Relaxed structures from a DFT study of interstitial H in amorphous Ga-Zn oxide (Ga:Zn = 2:1)

They can include metastable forms and reference structures, such as a clean host or a free molecule. Learned potentials proposed many of the starting structures, and made any amorphous part.

A periodic cell (Ga48O96Zn24), relaxed in r2SCAN:
168
Lattice="12.7739 0 0 0 12.7739 0 0 0 12.7739" pbc="T T T"
Ga 8.914 1.651 0.112
O 4.872 3.925 0.341
O 7.302 4.968 0.361
O 2.815 11.495 0.401
Ga 4.66 11.645 0.42
Ga 9.102 11.446 0.499
Ga 3.756 5.323 0.711
Ga 4.212 8.446 0.758
O 10.811 7.876 0.926
O 0.063 9.984 1.061
Ga 1.945 9.957 1.056
O 9.806 0.234 1.232
O 12.674 0.809 1.234
Ga 11.491 6.219 1.24
Ga 7.117 8.945 1.244
Zn 1.709 0.022 1.298
O 7.776 2.387 1.447
O 7.734 10.646 1.357
O 2.02 4.829 1.465
Ga 6.215 3.749 1.602
O 2.923 1.403 1.656
Zn 8.405 5.798 1.754
Zn 1.781 2.79 1.905
O 10.192 5.036 1.877
O 12.724 3.627 2.039
O 5.207 12.365 2.001
O 8.259 7.715 2.074
O 5.602 8.367 2.123
Ga 11.227 0.658 2.34
O 3.042 8.929 2.285
O 10.367 10.171 2.416
O 4.217 5.875 2.539
Ga 9.85 8.447 2.462
O 12.641 6.493 2.619
O 1.309 11.396 2.706
Ga 12.268 10.617 2.777
Zn 4.405 1.249 2.894
Ga 11.103 3.76 2.912
O 6.962 5.137 2.924
O 5.304 2.952 3.043
Ga 8.431 1.718 3.065
O 10.306 2.115 3.065
Ga 0.913 4.924 3.154
Zn 3.054 7.234 3.333
Zn 6.014 6.883 3.42
Ga 6.368 11.967 3.365
O 8.091 12.711 3.463
O 11.446 12.135 3.582
Zn 4.101 4.32 3.689
Zn 4.561 9.478 3.672
O 2.198 3.564 3.82
Zn 9.528 11.413 3.757
O 10.31 7.458 3.993
O 12.665 9.243 4.036
O 6.248 10.317 4.051
O 1.721 6.229 4.249
Ga 12.181 7.416 4.16
Ga 2.116 11.954 4.238
O 11.954 4.403 4.426
Zn 7.532 4.31 4.503
O 5.504 0.36 4.59
O 2.758 0.854 4.62
O 7.892 2.494 4.617
O 4.49 7.667 4.703
O 3.443 10.766 4.72
O 7.346 7.541 4.857
Zn 7.379 9.431 5.243
Ga 1.968 2.459 5.261
Ga 9.004 6.961 5.285
O 9.084 10.384 5.318
Zn 7.056 1.028 5.544
O 4.81 4.89 5.537
O 0.765 11.682 5.518
O 8.866 5.138 5.628
Ga 0.226 9.9 5.741
O 0.257 1.869 5.785
O 12.539 7.089 5.934
Ga 1.266 6.004 6
Zn 4.218 0.584 6.079
Ga 12.048 3.533 6.066
Ga 4.439 6.639 6.217
O 1.075 4.238 6.421
Ga 12.693 0.205 6.498
O 10.337 2.681 6.493
Ga 3.248 10.409 6.489
O 3.276 2.599 6.631
O 1.719 9.358 6.576
O 8.234 0.061 6.735
Ga 4.941 3.487 6.723
Ga 10.14 10.871 6.721
O 10.904 12.585 6.677
O 11.59 9.784 6.836
O 5.764 1.797 6.941
O 9.508 7.769 6.864
O 2.694 6.62 6.98
Ga 9.521 4.278 7.146
Ga 9.628 1.134 7.26
O 3.371 12.056 7.332
O 11.362 4.767 7.449
Zn 11.446 7.863 7.419
O 6.84 9.633 7.411
O 3.942 9.046 7.479
O 5.644 6.923 7.67
Zn 2.179 3.545 7.97
Ga 2.199 8.175 7.986
Ga 8.413 8.715 7.968
Zn 7.491 11.525 7.981
O 5.954 4.136 8.103
O 8.42 2.507 8.291
Ga 5.489 8.686 8.325
O 9.191 10.39 8.312
O 0.508 12.727 8.263
O 8.588 5.208 8.478
Ga 6.637 1.94 8.606
Ga 6.78 5.746 8.585
O 0.372 8.222 8.601
Ga 2.254 12.185 8.831
O 0.63 2.895 8.868
Ga 12.234 4.266 9.011
O 10.293 0.915 9.099
O 6.846 0.125 9.18
O 3.26 4.527 9.211
O 10.789 7.259 9.316
O 7.811 7.574 9.293
Ga 11.855 0.003 9.529
O 2.081 10.509 9.576
Ga 9.263 6.435 9.735
O 2.768 7.563 9.66
Zn 0.23 9.949 9.702
Ga 9.53 2.444 9.809
O 0.478 5.631 9.831
O 11.459 11.036 9.755
O 2.739 0.825 9.894
Zn 4.912 4.069 9.997
O 5.121 9.12 10.048
O 5.621 2.327 10.104
O 10.841 3.692 10.051
Ga 2.397 5.851 10.117
Ga 12.456 7.279 10.077
Zn 9.667 10.581 10.317
Zn 1.287 1.969 10.418
O 6.439 5.321 10.469
Zn 4.418 0.99 10.649
O 7.626 10.629 10.633
Zn 3.152 9.213 10.694
Ga 7.024 12.375 10.929
O 12.581 0.739 11.015
O 8.353 2.682 11.239
O 9.241 5.555 11.335
O 12.53 8.648 11.265
Ga 6.406 9.423 11.29
Ga 7.774 4.411 11.46
O 5.364 12.527 11.72
O 2.505 5.343 11.845
Zn 10.713 4.352 11.901
O 8.425 0.051 12.005
O 0.837 2.911 12.109
Zn 6.292 6.467 12.209
O 10.162 10.357 12.215
O 7.234 8.15 12.293
Ga 12.213 1.744 12.499
O 12.176 5.521 12.472
O 2.659 8.862 12.499
O 10.578 2.554 12.696
Ga 1.027 4.651 12.655
O 4.529 6.845 12.701
Ga 11.569 9.26 12.688
O 5.273 9.923 12.764

A periodic cell (Ga48HO96Zn24, charge -1), relaxed in r2SCAN:
169
Lattice="12.7739 0 0 0 12.7739 0 0 0 12.7739" pbc="T T T"
O 5.243 9.991 -0.001
Ga 8.902 1.676 0.099
Ga 0.939 4.549 0.12
Zn 3.547 2.503 0.316
O 7.175 4.986 0.339
Ga 4.632 11.717 0.42
O 4.763 3.968 0.532
Ga 9.055 11.48 0.489
O 2.787 11.646 0.482
Ga 3.661 5.48 0.762
Ga 4.171 8.529 0.766
O 10.783 7.895 0.911
O 0.032 10.025 1.068
Ga 1.921 10.086 1.09
O 9.761 0.257 1.238
O 12.634 0.781 1.221
Ga 11.496 6.228 1.19
Ga 7.099 8.974 1.254
Zn 1.714 0.236 1.437
O 7.766 2.425 1.446
O 7.704 10.68 1.377
O 1.993 5.172 1.528
Ga 6.251 3.807 1.704
Zn 8.365 5.853 1.677
O 2.999 1.55 1.762
O 12.644 3.853 1.797
O 10.122 5.079 1.78
O 5.243 12.427 1.985
O 8.241 7.75 2.071
O 5.576 8.401 2.115
Ga 11.206 0.67 2.331
O 3.011 8.97 2.291
O 10.345 10.166 2.447
Ga 9.858 8.43 2.475
O 4.269 5.934 2.585
O 12.572 6.489 2.612
O 1.288 11.44 2.706
Ga 11.097 3.818 2.78
Ga 12.24 10.627 2.789
O 6.997 5.164 2.925
O 10.31 2.163 3.006
Zn 4.41 1.254 3.053
Ga 8.447 1.739 3.053
O 5.333 2.979 3.11
Ga 0.96 4.829 3.084
Zn 2.996 7.244 3.344
Ga 6.387 11.963 3.333
Zn 5.973 6.897 3.428
O 8.095 12.735 3.48
O 11.419 12.155 3.585
Zn 4.032 4.32 3.658
Zn 4.556 9.476 3.666
Zn 9.518 11.416 3.777
O 2.214 3.635 3.889
O 10.294 7.456 4.016
O 12.645 9.242 4.038
O 6.247 10.323 4.043
Ga 12.196 7.384 4.15
O 1.623 6.273 4.228
O 11.976 4.31 4.337
Ga 2.101 11.914 4.262
Zn 7.49 4.315 4.526
O 5.494 0.329 4.598
O 2.765 0.816 4.605
O 7.891 2.502 4.604
O 4.448 7.699 4.725
O 3.422 10.721 4.72
O 7.323 7.537 4.855
Ga 1.957 2.433 5.197
Zn 7.367 9.424 5.237
Ga 8.985 6.953 5.288
O 9.062 10.387 5.338
Zn 7.054 1.031 5.517
O 4.821 4.908 5.513
O 0.742 11.643 5.521
O 8.821 5.134 5.651
O 0.256 1.841 5.761
Ga 0.203 9.855 5.754
O 12.5 7.074 5.943
Ga 12.02 3.513 6.014
Ga 1.238 5.984 5.982
Zn 4.205 0.563 6.11
Ga 4.412 6.637 6.216
O 1.005 4.24 6.448
Ga 12.673 0.187 6.482
O 10.319 2.655 6.45
Ga 3.222 10.335 6.483
O 3.255 2.584 6.6
O 1.693 9.294 6.58
O 8.212 0.07 6.726
Ga 4.91 3.486 6.679
Ga 10.134 10.846 6.739
O 10.882 12.564 6.664
O 5.751 1.8 6.912
O 9.477 7.762 6.873
O 11.575 9.756 6.863
O 2.671 6.591 6.973
Ga 9.624 1.123 7.248
Ga 9.483 4.24 7.151
O 3.353 11.994 7.29
O 11.311 4.742 7.42
Zn 11.424 7.818 7.438
O 6.81 9.627 7.42
O 3.9 9.005 7.524
O 5.628 6.928 7.664
Zn 2.124 3.495 7.946
Ga 2.162 8.112 8.024
Ga 8.384 8.704 7.977
Zn 7.479 11.516 7.958
O 5.926 4.154 8.053
O 0.47 12.671 8.236
O 8.421 2.523 8.261
Ga 5.466 8.676 8.343
O 9.163 10.379 8.321
O 8.556 5.2 8.486
Ga 6.639 1.916 8.569
Ga 6.758 5.75 8.572
O 0.34 8.188 8.626
Ga 2.232 12.136 8.788
O 0.572 2.844 8.851
Ga 12.21 4.244 8.976
O 10.282 0.927 9.092
O 6.878 0.124 9.152
O 3.197 4.502 9.184
O 10.768 7.234 9.336
O 7.785 7.566 9.303
Ga 11.848 0.006 9.525
O 2.035 10.463 9.541
O 2.732 0.809 9.738
Ga 9.239 6.415 9.744
O 2.715 7.488 9.713
Zn 0.172 9.93 9.678
Ga 9.512 2.456 9.805
O 0.449 5.608 9.783
O 11.416 11.042 9.752
Zn 4.876 4.028 9.857
O 10.789 3.737 10.022
O 5.668 2.332 10.067
Ga 12.432 7.24 10.122
O 5.088 9.095 10.068
Ga 2.334 5.76 10.196
Zn 9.627 10.604 10.326
Zn 1.315 1.945 10.399
O 6.377 5.32 10.454
O 7.581 10.666 10.65
Zn 3.094 9.182 10.68
Zn 4.29 1.17 10.765
Ga 6.961 12.422 10.915
O 12.585 0.723 11.007
O 8.325 2.699 11.231
O 12.485 8.658 11.263
Ga 6.358 9.472 11.306
O 9.185 5.558 11.358
H 3.391 2.391 11.519
Ga 7.719 4.417 11.452
O 5.303 12.587 11.693
Zn 10.72 4.373 11.887
O 2.46 5.189 11.902
O 8.365 0.08 12.01
O 0.819 2.905 12.068
Zn 6.22 6.516 12.134
O 10.126 10.384 12.224
O 7.18 8.181 12.298
O 12.176 5.576 12.39
Ga 12.229 1.745 12.494
O 2.634 8.995 12.514
O 10.57 2.545 12.64
O 4.467 6.917 12.686
Ga 11.545 9.286 12.695

A periodic cell (Ga48HO96Zn24, charge -1), relaxed in HSE06:
169
Lattice="12.7739 0 0 0 12.7739 0 0 0 12.7739" pbc="T T T"
Ga 8.899 1.675 0.091
Ga 0.937 4.544 0.126
Zn 3.556 2.514 0.338
O 7.178 4.983 0.331
Ga 4.635 11.714 0.43
O 4.767 3.979 0.534
Ga 9.057 11.48 0.473
O 2.794 11.632 0.498
Ga 3.657 5.481 0.765
Ga 4.18 8.529 0.767
O 10.811 7.888 0.917
O 0.045 10.021 1.073
Ga 1.93 10.075 1.089
O 9.754 0.255 1.23
O 12.627 0.78 1.212
Ga 11.507 6.216 1.21
Ga 7.109 8.961 1.242
Zn 1.707 0.225 1.439
O 7.767 2.42 1.438
O 7.723 10.658 1.351
O 2 5.143 1.531
Ga 6.253 3.81 1.702
Zn 8.37 5.846 1.668
O 3.001 1.528 1.76
O 12.644 3.855 1.813
O 10.131 5.083 1.809
O 8.259 7.746 2.046
O 5.253 12.42 1.989
O 5.587 8.403 2.108
Ga 11.2 0.665 2.317
O 3.021 8.967 2.288
Ga 9.867 8.428 2.458
O 10.359 10.157 2.454
O 4.269 5.932 2.583
O 12.58 6.483 2.629
O 1.285 11.445 2.719
Ga 11.102 3.812 2.793
Ga 12.246 10.627 2.791
O 7.002 5.16 2.918
Zn 4.414 1.253 3.046
Ga 8.452 1.723 3.034
O 10.31 2.158 2.989
O 5.329 2.98 3.092
Ga 0.968 4.816 3.089
Zn 3.004 7.239 3.346
Zn 5.972 6.9 3.421
Ga 6.377 11.973 3.351
O 8.089 12.728 3.468
O 11.415 12.155 3.567
Zn 4.032 4.319 3.661
Zn 4.546 9.477 3.674
Zn 9.52 11.41 3.771
O 2.213 3.622 3.898
O 10.301 7.473 4.008
O 12.653 9.246 4.043
O 6.231 10.334 4.048
Ga 12.195 7.395 4.148
O 1.639 6.253 4.227
O 11.974 4.291 4.349
Ga 2.091 11.919 4.275
Zn 7.547 4.316 4.501
O 5.493 0.338 4.607
O 2.754 0.815 4.626
O 7.901 2.499 4.578
O 4.45 7.696 4.726
O 3.404 10.722 4.732
O 7.338 7.55 4.836
Ga 1.956 2.434 5.212
Zn 7.361 9.435 5.231
Ga 8.995 6.974 5.272
O 9.051 10.408 5.347
Zn 7.053 1.055 5.517
O 4.798 4.907 5.521
O 0.727 11.651 5.526
O 8.855 5.156 5.629
O 0.257 1.844 5.783
Ga 0.203 9.863 5.754
O 12.508 7.073 5.932
Ga 12.031 3.51 6.023
Ga 1.239 5.981 5.973
Zn 4.196 0.574 6.117
Ga 4.406 6.634 6.215
O 1.014 4.242 6.447
Ga 12.661 0.19 6.491
O 10.313 2.673 6.484
Ga 3.213 10.343 6.493
O 3.256 2.591 6.609
O 1.684 9.313 6.597
O 8.2 0.09 6.741
Ga 4.906 3.494 6.689
Ga 10.129 10.853 6.742
O 10.871 12.572 6.675
O 11.564 9.761 6.843
O 5.75 1.814 6.915
O 9.474 7.77 6.862
O 2.664 6.605 6.963
Ga 9.518 4.282 7.131
Ga 9.613 1.135 7.268
O 3.348 11.995 7.298
O 11.338 4.749 7.419
Zn 11.425 7.827 7.423
O 6.809 9.619 7.422
O 3.891 9.014 7.528
O 5.628 6.938 7.653
Zn 2.127 3.51 7.954
O 5.908 4.189 8.046
Ga 2.155 8.114 8.021
Ga 8.382 8.701 7.969
Zn 7.478 11.509 7.95
O 0.464 12.675 8.24
O 8.398 2.489 8.289
Ga 5.458 8.679 8.333
O 9.159 10.371 8.319
O 8.56 5.191 8.463
Ga 6.636 1.869 8.572
Ga 6.762 5.761 8.564
O 0.333 8.199 8.62
Ga 2.225 12.138 8.79
O 0.58 2.862 8.865
Ga 12.213 4.249 8.985
O 10.289 0.94 9.1
O 6.84 0.085 9.161
O 3.19 4.511 9.205
O 10.762 7.23 9.325
O 7.792 7.543 9.277
Ga 11.845 0.011 9.528
O 2.03 10.476 9.554
O 2.725 0.799 9.744
Ga 9.242 6.399 9.727
O 2.695 7.49 9.71
Zn 0.172 9.937 9.692
O 11.414 11.051 9.749
Ga 9.504 2.462 9.806
Zn 4.887 4.032 9.839
O 0.438 5.621 9.794
O 5.65 2.322 10.04
O 10.779 3.744 10.006
Ga 12.425 7.255 10.102
O 5.095 9.09 10.061
Ga 2.323 5.765 10.207
Zn 9.634 10.596 10.332
Zn 1.315 1.944 10.406
O 6.39 5.318 10.445
Zn 3.093 9.18 10.677
O 7.584 10.656 10.67
Zn 4.293 1.151 10.754
Ga 6.957 12.404 10.925
O 12.583 0.724 11.007
O 8.325 2.705 11.233
O 9.186 5.551 11.34
O 12.474 8.654 11.259
Ga 6.35 9.469 11.307
Ga 7.722 4.42 11.449
H 3.381 2.366 11.533
O 5.309 12.587 11.71
Zn 10.725 4.369 11.875
O 2.446 5.201 11.911
O 8.367 0.08 12.001
O 0.807 2.907 12.075
Zn 6.207 6.505 12.126
O 10.144 10.384 12.23
O 7.162 8.172 12.289
O 12.172 5.558 12.415
Ga 12.225 1.742 12.49
O 2.645 8.995 12.516
O 10.566 2.535 12.621
O 4.463 6.915 12.697
Ga 11.558 9.283 12.702
O 5.24 9.992 12.77

A periodic cell (Ga48HO96Zn24, charge +1), relaxed in r2SCAN:
169
Lattice="12.7739 0 0 0 12.7739 0 0 0 12.7739" pbc="T T T"
Ga 8.898 1.667 0.031
Ga 0.94 4.256 0.111
O 7.318 4.966 0.275
Ga 4.677 11.659 0.283
O 2.829 11.567 0.368
H 3.346 3.131 0.477
Ga 3.739 5.444 0.494
Ga 9.062 11.463 0.468
O 2.396 3.063 0.705
Ga 4.229 8.482 0.727
O 10.825 7.877 0.988
O 0.039 10.011 1.007
O 9.912 0.225 1.073
Ga 1.94 10.015 1.131
O 12.76 1.004 1.187
Ga 7.115 8.959 1.232
Ga 11.579 6.255 1.278
Zn 1.624 12.726 1.258
O 7.781 2.43 1.357
Ga 6.258 3.777 1.405
O 7.732 10.674 1.436
Zn 8.4 5.77 1.769
O 5.372 12.428 1.78
O 10.222 5.088 1.898
O 0.221 3.848 1.969
O 8.236 7.712 2.089
O 5.602 8.272 2.06
Ga 11.26 0.667 2.235
O 3.388 5.605 2.272
O 3.081 8.935 2.293
Zn 1.804 2.424 2.398
O 10.385 10.153 2.442
O 5.053 2.95 2.521
Ga 9.832 8.441 2.504
O 2.66 0.744 2.727
O 12.704 6.488 2.717
O 1.332 11.26 2.68
Ga 11.18 3.792 2.785
O 6.805 5.194 2.8
Ga 12.291 10.588 2.765
Zn 4.601 1.137 2.871
O 10.368 2.162 2.933
Ga 8.467 1.822 2.994
Ga 6.537 11.899 3.118
O 8.19 0.007 3.336
Zn 2.959 7.231 3.276
Ga 0.874 4.912 3.479
Zn 6.209 7.032 3.486
O 11.506 12.175 3.486
Zn 4.092 4.291 3.558
Zn 4.524 9.54 3.629
Zn 9.603 11.476 3.724
O 6.274 10.291 3.904
O 2.169 3.528 3.97
O 10.273 7.436 4.027
O 12.683 9.229 4.046
Ga 2.208 12.206 4.127
Ga 12.132 7.451 4.208
O 5.565 0.284 4.415
O 7.738 2.591 4.44
O 12.007 4.321 4.359
O 1.792 6.226 4.413
Zn 7.149 4.399 4.58
O 4.473 7.598 4.585
O 3.462 10.873 4.681
O 7.359 7.652 4.915
O 5.211 4.573 5.149
Zn 7.399 9.562 5.234
O 2.67 0.858 5.322
Ga 8.969 6.942 5.343
O 9.117 10.452 5.264
Zn 7.071 1.058 5.403
O 0.801 11.707 5.386
Ga 1.968 2.572 5.593
O 8.704 5.135 5.617
Ga 0.302 9.954 5.712
O 0.2 1.937 5.825
O 12.484 7.086 5.969
Zn 4.368 0.391 6.087
Ga 11.97 3.55 6.093
Ga 1.237 6.069 6.144
O 10.244 2.717 6.312
Ga 12.77 0.215 6.413
Ga 4.308 7.195 6.352
Ga 3.3 10.385 6.424
Ga 4.993 3.426 6.534
O 0.973 4.31 6.501
O 8.256 0.133 6.598
O 1.766 9.371 6.631
O 10.961 12.617 6.593
Ga 10.198 10.913 6.656
O 5.718 1.688 6.84
O 3.258 3.024 6.849
O 11.642 9.824 6.784
O 9.492 7.844 6.858
Ga 9.672 1.16 7.115
Ga 9.359 4.247 7.142
O 2.661 6.694 7.124
O 4.135 8.923 7.247
Zn 11.404 7.931 7.415
O 6.864 9.732 7.356
O 11.227 4.717 7.471
O 3.568 11.875 7.46
O 5.651 6.915 7.692
O 6.002 3.981 7.945
Ga 8.449 8.85 7.95
Zn 7.533 11.662 7.907
O 8.429 2.641 8.19
Ga 2.077 8.253 8.155
O 9.213 10.531 8.235
O 0.515 12.63 8.195
Zn 2.288 3.81 8.263
Ga 5.63 8.71 8.346
O 8.464 5.371 8.431
Ga 6.572 2.108 8.521
Ga 6.616 5.572 8.536
O 0.271 8.208 8.626
O 0.66 2.926 8.778
Ga 2.245 12.044 8.765
O 10.278 0.918 8.975
Ga 12.203 4.234 9
O 6.931 0.283 9.108
O 10.689 7.344 9.3
O 7.804 7.898 9.382
O 2.064 10.311 9.444
Ga 11.803 12.7 9.402
Ga 9.502 2.426 9.716
Ga 9.121 6.579 9.698
O 11.412 10.976 9.729
O 3.232 4.553 9.759
O 2.671 7.561 9.794
Zn 0.18 9.911 9.783
O 2.629 0.647 9.908
O 0.397 5.639 9.859
O 5.527 2.361 10.048
O 10.794 3.661 10.011
O 5.107 9.165 10.017
Ga 12.323 7.259 10.09
Zn 1.182 1.853 10.272
Zn 9.621 10.562 10.293
Zn 4.372 0.948 10.398
O 6.444 5.31 10.436
Ga 2.229 5.908 10.44
O 7.611 10.7 10.554
Zn 4.823 4.006 10.717
Zn 3.176 9.216 10.736
Ga 7.001 12.448 10.829
O 12.514 0.572 10.948
O 8.318 2.669 11.144
Ga 6.455 9.445 11.218
O 9.265 5.612 11.261
O 12.476 8.61 11.294
Ga 7.858 4.434 11.362
O 5.296 12.485 11.524
O 0.401 3.01 11.68
Zn 10.796 4.387 11.815
O 8.319 0.06 12.028
Zn 6.391 6.535 12.108
O 10.075 10.314 12.207
Ga 12.097 1.673 12.332
O 2.167 5.537 12.268
O 7.297 8.214 12.271
O 2.672 8.941 12.543
O 12.209 5.44 12.577
O 4.593 6.913 12.569
O 10.533 2.578 12.671
O 4.841 4.032 12.744
Ga 11.515 9.261 12.703
O 5.323 9.928 12.737

A periodic cell (Ga48HO96Zn24, charge +1), relaxed in HSE06:
169
Lattice="12.7739 0 0 0 12.7739 0 0 0 12.7739" pbc="T T T"
Ga 8.896 1.663 0.022
Ga 0.941 4.255 0.118
O 7.315 4.957 0.262
Ga 4.682 11.656 0.293
Ga 9.059 11.463 0.449
O 2.837 11.562 0.386
H 3.352 3.147 0.481
Ga 3.735 5.444 0.493
O 2.408 3.088 0.72
Ga 4.24 8.485 0.728
O 10.844 7.867 0.991
O 0.052 10.002 1.016
O 9.893 0.221 1.075
Ga 1.951 10.008 1.136
O 12.748 0.982 1.175
Ga 7.132 8.944 1.218
O 7.782 2.421 1.347
Ga 11.583 6.243 1.288
Zn 1.618 12.71 1.276
Ga 6.257 3.773 1.394
O 7.753 10.648 1.409
Zn 8.401 5.755 1.755
O 5.374 12.416 1.792
O 10.229 5.079 1.905
O 0.221 3.845 1.978
O 8.254 7.698 2.065
O 5.618 8.277 2.051
Ga 11.253 0.655 2.221
O 3.417 5.608 2.271
O 3.094 8.931 2.292
Zn 1.818 2.432 2.404
O 5.053 2.942 2.499
Ga 9.841 8.422 2.499
O 10.402 10.126 2.459
O 2.649 0.743 2.735
O 12.693 6.475 2.731
O 1.335 11.251 2.691
Ga 11.181 3.78 2.785
O 6.809 5.184 2.787
Ga 12.297 10.577 2.772
Zn 4.596 1.132 2.86
O 10.369 2.153 2.915
Ga 8.47 1.803 2.977
Ga 6.516 11.914 3.154
Zn 2.969 7.22 3.275
O 8.179 12.769 3.328
Zn 4.103 4.28 3.55
Ga 0.861 4.901 3.493
Zn 6.214 7.032 3.472
O 11.501 12.166 3.466
Zn 4.517 9.541 3.642
Zn 9.599 11.461 3.71
O 6.262 10.302 3.916
O 2.166 3.529 3.978
O 10.278 7.433 4.028
O 12.697 9.224 4.056
Ga 2.203 12.206 4.136
Ga 12.133 7.453 4.211
O 5.558 0.299 4.427
O 7.756 2.58 4.42
O 12.003 4.3 4.361
O 1.782 6.221 4.405
Zn 7.161 4.385 4.564
O 4.473 7.596 4.59
O 3.452 10.877 4.699
O 7.373 7.654 4.893
O 5.229 4.536 5.136
Zn 7.4 9.562 5.229
O 2.66 0.863 5.324
Ga 8.971 6.94 5.338
O 9.109 10.471 5.271
Zn 7.069 1.079 5.408
O 0.791 11.712 5.389
Ga 1.963 2.577 5.599
O 8.706 5.137 5.617
Ga 0.307 9.958 5.716
O 0.202 1.94 5.849
O 12.488 7.083 5.967
Zn 4.355 0.408 6.1
Ga 11.97 3.549 6.098
Ga 1.239 6.069 6.134
O 10.243 2.718 6.325
Ga 12.768 0.217 6.42
Ga 4.301 7.226 6.358
Ga 3.296 10.399 6.441
Ga 4.995 3.429 6.539
O 0.971 4.316 6.495
O 8.253 0.152 6.608
O 10.962 12.614 6.602
O 1.763 9.393 6.657
Ga 10.197 10.913 6.656
O 5.716 1.696 6.848
O 3.259 3.037 6.841
O 9.484 7.848 6.848
O 11.635 9.822 6.765
Ga 9.676 1.161 7.118
Ga 9.36 4.25 7.138
O 2.652 6.72 7.11
O 4.148 8.942 7.239
Zn 11.397 7.934 7.406
O 6.868 9.729 7.36
O 11.229 4.707 7.474
O 3.556 11.886 7.471
O 5.644 6.923 7.69
O 5.995 3.989 7.947
Ga 8.449 8.85 7.945
Zn 7.541 11.668 7.908
O 8.423 2.648 8.199
Ga 2.05 8.249 8.155
O 9.213 10.526 8.232
O 0.512 12.642 8.2
Zn 2.303 3.816 8.267
Ga 5.633 8.715 8.344
O 8.46 5.374 8.418
Ga 6.571 2.108 8.526
Ga 6.614 5.577 8.527
O 0.256 8.222 8.628
O 0.674 2.952 8.791
Ga 2.238 12.056 8.779
O 10.279 0.931 8.97
Ga 12.206 4.244 9.001
O 6.918 0.28 9.114
O 10.683 7.336 9.293
O 7.808 7.89 9.366
Ga 11.796 12.707 9.396
O 2.054 10.336 9.467
Ga 9.505 2.436 9.711
Ga 9.117 6.574 9.688
O 11.409 10.989 9.724
O 3.231 4.582 9.759
O 2.649 7.569 9.789
Zn 0.175 9.92 9.801
O 2.634 0.656 9.912
O 0.388 5.655 9.864
O 5.516 2.362 10.037
O 10.805 3.657 10.007
O 5.112 9.164 10.012
Ga 12.31 7.271 10.083
Zn 1.176 1.853 10.271
Zn 9.627 10.557 10.299
Zn 4.38 0.938 10.414
O 6.45 5.309 10.426
Ga 2.217 5.919 10.447
O 7.611 10.698 10.565
Zn 4.822 4.011 10.707
Zn 3.171 9.22 10.733
Ga 7.002 12.444 10.831
O 12.506 0.581 10.937
O 8.325 2.675 11.137
O 9.262 5.6 11.243
Ga 6.447 9.451 11.221
O 12.461 8.61 11.294
Ga 7.855 4.432 11.352
O 5.309 12.492 11.546
O 0.416 2.997 11.702
Zn 10.796 4.378 11.813
O 8.329 0.061 12.013
Zn 6.378 6.528 12.096
O 10.095 10.317 12.212
Ga 12.1 1.666 12.33
O 2.163 5.537 12.27
O 7.281 8.207 12.257
O 2.684 8.944 12.547
O 12.206 5.422 12.592
O 4.588 6.913 12.578
O 10.531 2.56 12.654
O 4.836 4.039 12.738
Ga 11.524 9.259 12.716
O 5.318 9.932 12.73
